Relaxed surfaces of YLa3O6 (Ia-3)

Miller indices refer to the conventional cell with roughly a = 11.2 Å. A slab's termination, or an adsorbate's site, needn't be the most stable one. Unless it was free, the lattice is the bulk crystal's, which may come from another functional.

A (332) slab (60 La, 120 O and 20 Y atoms), relaxed in r2SCAN with the first 78 atoms held:
200
Lattice="15.8275 0 0 0 18.5594 0 0 0 28.2074" pbc="T T F"
La 11.621 7.486 11.844
La 9.643 4.324 11.99
O 2.065 8.532 12.129
La 2.228 4.112 12.441
La 5.935 4.537 12.365
La 13.849 4.537 12.365
O 13.628 17.938 12.394
O 6.022 18.411 12.411
O 6.096 8.743 12.501
O 9.671 8.847 12.483
O 10.053 17.99 12.486
La 8.163 0.95 12.586
O 0.247 5.484 12.567
O 15.767 14.5 12.592
O 4.018 14.427 12.749
O 12.118 14.952 12.656
Y 3.957 0.844 12.812
Y 11.871 0.844 12.812
O 3.896 5.82 12.875
La 15.578 0.737 13.037
O 11.624 5.295 12.968
O 7.975 5.746 13.031
O 13.688 2.257 13.137
O 14.071 11.4 13.14
O 1.818 11.504 13.122
O 7.667 14.763 13.056
O 1.892 1.835 13.212
O 10.114 2.309 13.229
La 5.686 16.135 13.183
La 1.978 15.71 13.258
La 9.892 15.71 13.258
O 5.849 11.714 13.494
La 14.098 15.922 13.634
La 12.12 12.76 13.779
O 15.52 8.099 13.867
O 3.649 17.346 13.852
Y 0 12.654 14.005
Y 7.914 12.654 14.005
O 0.308 17.209 14.142
O 12.179 7.962 14.158
La 3.708 12.548 14.23
La 1.729 9.386 14.376
O 9.979 13.594 14.515
O 5.714 4.44 14.78
O 13.936 4.914 14.798
La 10.141 9.173 14.827
La 5.935 9.599 14.752
La 13.849 9.599 14.752
O 2.139 4.492 14.872
O 14.01 13.805 14.887
O 1.757 13.908 14.869
O 7.853 1.003 14.978
O 4.204 1.454 15.042
La 0.249 6.012 14.972
O 8.161 10.545 14.953
O 11.932 0.929 15.135
Y 3.957 5.905 15.198
Y 11.871 5.905 15.198
O 11.81 10.882 15.261
O 15.58 1.265 15.442
La 7.664 5.799 15.423
O 3.71 10.356 15.354
O 0.061 10.808 15.417
O 5.775 7.318 15.523
O 6.157 16.461 15.526
O 9.732 16.565 15.508
La 1.978 2.212 15.644
La 9.892 2.212 15.644
La 13.6 2.637 15.569
O 9.806 6.897 15.598
O 2.2 7.37 15.615
O 13.763 16.776 15.88
La 6.185 2.425 16.02
O 11.563 3.848 16.238
La 4.206 17.822 16.165
O 7.606 13.161 16.253
Y 0 17.716 16.391
Y 7.914 17.716 16.391
O 15.798 4.41 7.939
O 4.144 4.366 8.216
O 11.996 4.911 8.196
O 7.707 4.504 8.298
O 1.838 1.294 8.467
O 14.027 1.323 8.498
La 5.672 5.874 8.48
La 9.829 5.426 8.564
La 1.975 5.522 8.576
O 5.92 1.57 8.95
La 14.229 5.759 8.89
La 12.297 2.661 9.05
Y 0.064 2.487 9.101
O 3.797 6.976 9.162
La 3.708 2.381 9.386
Y 7.803 2.551 9.381
O 15.634 16.482 9.411
O 0.391 6.814 9.563
O 12.15 16.386 9.631
O 9.952 3.442 9.708
La 1.681 17.878 9.654
La 13.893 17.987 9.908
O 8.226 0.363 10.138
O 14.025 3.727 10.115
O 1.797 3.752 10.1
O 2.143 12.994 10.129
O 13.889 13.346 10.095
La 10.262 17.587 10.139
La 5.909 18.11 10.051
O 5.709 12.977 10.212
La 0.225 14.396 10.234
O 7.915 9.432 10.262
O 11.775 0.799 10.509
O 3.74 0.17 10.621
O 9.718 6.403 10.631
O 11.909 9.514 10.623
Y 3.921 14.239 10.596
Y 11.986 14.39 10.575
O 0.099 0.65 10.672
O 6.23 6.282 10.681
O 4.063 10.027 10.68
La 7.587 14.171 10.744
O 5.8 15.795 10.7
O 15.557 9.788 10.79
La 13.644 11.064 10.826
O 9.743 15.312 10.783
O 2.273 15.789 10.845
La 9.849 10.567 10.925
La 1.918 10.711 10.88
O 13.723 6.652 11.09
La 6.14 10.834 11.164
La 4.131 7.739 11.333
O 7.628 3.007 11.501
O 11.504 12.334 11.469
Y 7.86 7.634 11.569
Y 15.826 7.638 11.577
O 4.319 2.869 11.793
O 8.254 12.168 11.798
O 8.244 3.731 16.476
La 11.652 17.637 16.541
O 4.292 12.973 16.561
La 9.639 14.437 16.776
O 2.077 0.069 16.861
O 13.534 9.494 17.157
O 6.114 9.993 17.223
La 5.924 14.623 17.168
O 6.128 0.334 17.306
O 9.661 0.419 17.275
O 15.726 6.082 17.332
O 10.018 9.52 17.319
La 8.232 11.114 17.283
La 2.206 14.086 17.333
La 13.875 14.597 17.286
O 12.083 6.535 17.388
Y 3.864 10.868 17.449
Y 11.898 11.035 17.41
O 0.242 15.559 17.43
O 4.062 5.998 17.485
O 3.922 15.907 17.578
O 11.612 15.421 17.716
O 1.857 3.094 17.847
La 15.582 10.862 17.782
O 1.915 11.795 17.808
O 13.643 12.317 17.829
O 10.137 12.384 17.784
O 7.98 15.932 17.846
O 14.069 2.919 17.881
O 7.634 6.371 17.863
La 5.591 7.699 17.873
La 9.924 7.152 17.974
La 1.943 7.323 18.101
O 5.907 3.357 18.224
La 14.14 7.372 18.363
O 3.709 8.899 18.397
Y 8.011 4.133 18.611
La 12.116 4.288 18.649
O 0.161 8.795 18.61
O 15.527 18.227 18.599
O 12.152 18.096 18.84
La 3.596 4.125 18.933
Y 0.006 4.247 18.886
O 9.925 5.13 19.056
La 1.779 0.975 19.216
La 13.949 1.247 19.442
La 5.963 1.199 19.515
O 13.988 5.384 19.519
O 1.802 5.452 19.503
O 5.826 14.709 19.501
La 10.071 0.772 19.585
O 2.199 14.743 19.574
O 13.879 15.458 19.64
O 8.158 2.174 19.66
Y 3.935 16.075 19.748
La 0.362 16.166 19.707
Y 11.853 16.2 19.688
O 3.865 1.979 19.816
O 11.784 2.225 19.767
O 0.029 2.33 20.06
La 7.566 16.081 20.1
O 2.299 17.474 20.158
O 5.871 17.482 20.24
O 9.847 16.983 20.374

A (332) slab (60 La, 120 O and 20 Y atoms), relaxed in r2SCAN with the first 79 atoms held:
200
Lattice="15.8275 0 0 0 18.5594 0 0 0 28.5907" pbc="T T F"
O 0.247 5.484 12.037
O 6.096 8.743 11.972
O 9.671 8.847 11.953
O 10.053 17.99 11.956
La 8.163 0.95 12.056
O 15.767 14.5 12.062
O 12.118 14.952 12.126
O 4.018 14.427 12.219
Y 3.957 0.844 12.282
Y 11.871 0.844 12.282
O 3.896 5.82 12.345
O 11.624 5.295 12.438
La 15.578 0.737 12.507
O 7.975 5.746 12.501
O 7.667 14.763 12.527
O 13.688 2.257 12.608
O 14.071 11.4 12.611
O 1.818 11.504 12.592
O 1.892 1.835 12.682
O 10.114 2.309 12.699
La 1.978 15.71 12.728
La 9.892 15.71 12.728
La 5.686 16.135 12.653
O 5.849 11.714 12.965
La 14.098 15.922 13.104
La 12.12 12.76 13.249
O 15.52 8.099 13.337
O 3.649 17.346 13.322
Y 0 12.654 13.475
Y 7.914 12.654 13.475
O 12.179 7.962 13.628
O 0.308 17.209 13.612
La 3.708 12.548 13.7
La 1.729 9.386 13.846
O 9.979 13.594 13.985
La 5.935 9.599 14.222
La 13.849 9.599 14.222
O 5.714 4.44 14.25
O 2.139 4.492 14.342
O 13.936 4.914 14.268
La 10.141 9.173 14.297
O 1.757 13.908 14.339
O 7.853 1.003 14.449
La 0.249 6.012 14.442
O 8.161 10.545 14.423
O 14.01 13.805 14.358
O 4.204 1.454 14.512
O 11.932 0.929 14.605
Y 3.957 5.905 14.668
Y 11.871 5.905 14.668
O 11.81 10.882 14.731
O 3.71 10.356 14.824
O 15.58 1.265 14.913
La 7.664 5.799 14.893
O 0.061 10.808 14.887
La 13.6 2.637 15.039
O 5.775 7.318 14.994
O 6.157 16.461 14.997
O 9.732 16.565 14.978
La 1.978 2.212 15.114
La 9.892 2.212 15.114
O 9.806 6.897 15.068
O 2.2 7.37 15.085
O 13.763 16.776 15.351
La 6.185 2.425 15.49
La 4.206 17.822 15.636
O 11.563 3.848 15.708
O 7.606 13.161 15.723
Y 0 17.716 15.861
Y 7.914 17.716 15.861
O 8.222 3.711 15.999
O 4.265 13.024 16.014
La 11.621 17.609 16.087
La 9.643 14.448 16.232
O 2.065 0.096 16.371
O 13.628 9.502 16.637
La 5.935 14.66 16.608
La 13.849 14.66 16.608
O 6.022 9.975 16.654
O 14.02 1.208 7.985
O 1.805 1.256 7.955
O 5.88 1.679 8.391
La 12.275 2.549 8.631
O 15.655 16.411 8.83
Y 0.011 2.3 8.862
La 3.585 2.382 8.945
Y 7.929 2.362 8.928
La 1.691 17.775 9.049
O 9.958 3.132 9.054
O 12.117 16.34 9.06
La 13.872 17.87 9.37
La 5.851 18.12 9.473
O 8.173 0.302 9.574
O 14.006 3.489 9.624
O 2.155 12.967 9.62
O 13.9 13.343 9.566
La 10.257 17.538 9.61
O 1.685 3.541 9.651
O 5.692 12.978 9.685
La 0.226 14.335 9.708
O 7.896 9.507 9.777
O 3.688 0.242 10.04
O 11.82 0.712 9.961
O 4.077 9.873 10.016
O 0.113 0.533 10.146
O 11.942 9.598 10.08
Y 3.928 14.227 10.067
Y 11.979 14.346 10.053
O 5.762 15.821 10.149
O 15.624 9.713 10.198
La 7.578 14.159 10.212
O 6.092 6.334 10.313
O 9.746 6.455 10.306
La 13.657 11.038 10.29
O 9.737 15.308 10.26
O 2.279 15.795 10.319
La 9.842 10.552 10.418
La 1.96 10.655 10.358
La 6.154 10.812 10.622
O 13.825 6.801 10.825
O 7.627 2.961 10.927
La 4.296 7.71 10.908
Y 7.929 7.563 10.957
O 11.523 12.349 10.951
O 4.262 2.852 11.216
La 11.659 7.507 11.235
Y 15.749 7.674 11.236
La 9.706 4.432 11.317
O 8.235 12.201 11.251
O 2.061 8.503 11.61
La 5.926 4.584 11.805
La 13.871 4.621 11.759
O 6.021 18.397 11.783
La 2.208 4.126 11.887
O 13.605 17.9 11.864
La 2.244 14.148 16.664
O 6.106 0.295 16.761
O 9.651 0.392 16.75
O 15.722 6.048 16.803
O 10.026 9.504 16.808
La 8.156 11.059 16.824
O 12.09 6.539 16.887
O 0.284 15.572 16.863
O 4.064 5.948 16.953
Y 3.996 10.876 17.09
Y 11.857 10.909 17.096
O 3.876 15.912 17.07
O 11.631 15.397 17.158
O 1.857 3.045 17.333
La 5.582 7.69 17.34
La 15.548 10.817 17.336
O 7.968 15.879 17.306
O 14.065 2.887 17.364
O 7.615 6.352 17.353
O 13.591 12.432 17.423
O 10.096 12.453 17.448
La 9.912 7.155 17.453
O 1.936 11.928 17.514
La 1.947 7.27 17.561
O 5.891 3.292 17.714
O 3.667 8.847 17.838
La 14.143 7.359 17.864
Y 7.997 4.117 18.109
La 12.11 4.289 18.113
O 0.203 8.755 18.102
O 15.511 18.138 18.091
La 3.604 4.082 18.408
Y -0.001 4.215 18.362
O 12.188 18.03 18.36
O 9.919 5.102 18.527
La 1.767 0.96 18.704
La 13.905 1.221 18.917
La 5.972 1.131 18.988
O 1.81 5.392 18.987
O 14 5.36 18.999
O 5.68 14.546 19.007
La 10.096 0.754 19.06
O 7.776 11.383 19.14
O 13.94 15.129 19.102
La 0.323 16.143 19.122
O 8.138 2.128 19.153
O 4.249 11.686 19.238
O 2.225 14.507 19.196
Y 3.984 16.124 19.236
O 3.86 1.901 19.296
O 11.805 2.226 19.259
O 11.872 11.151 19.348
Y 11.764 15.989 19.258
O 0.029 2.279 19.535
O 15.683 11.934 19.6
O 2.233 17.354 19.629
La 13.483 12.769 19.738
La 7.723 15.997 19.665
O 5.773 17.371 19.705
La 2.074 12.286 19.756
La 9.903 12.409 19.797
O 9.839 17.043 19.796
La 6.208 12.577 20.093
O 11.475 14.014 20.17
O 8.09 13.89 20.515
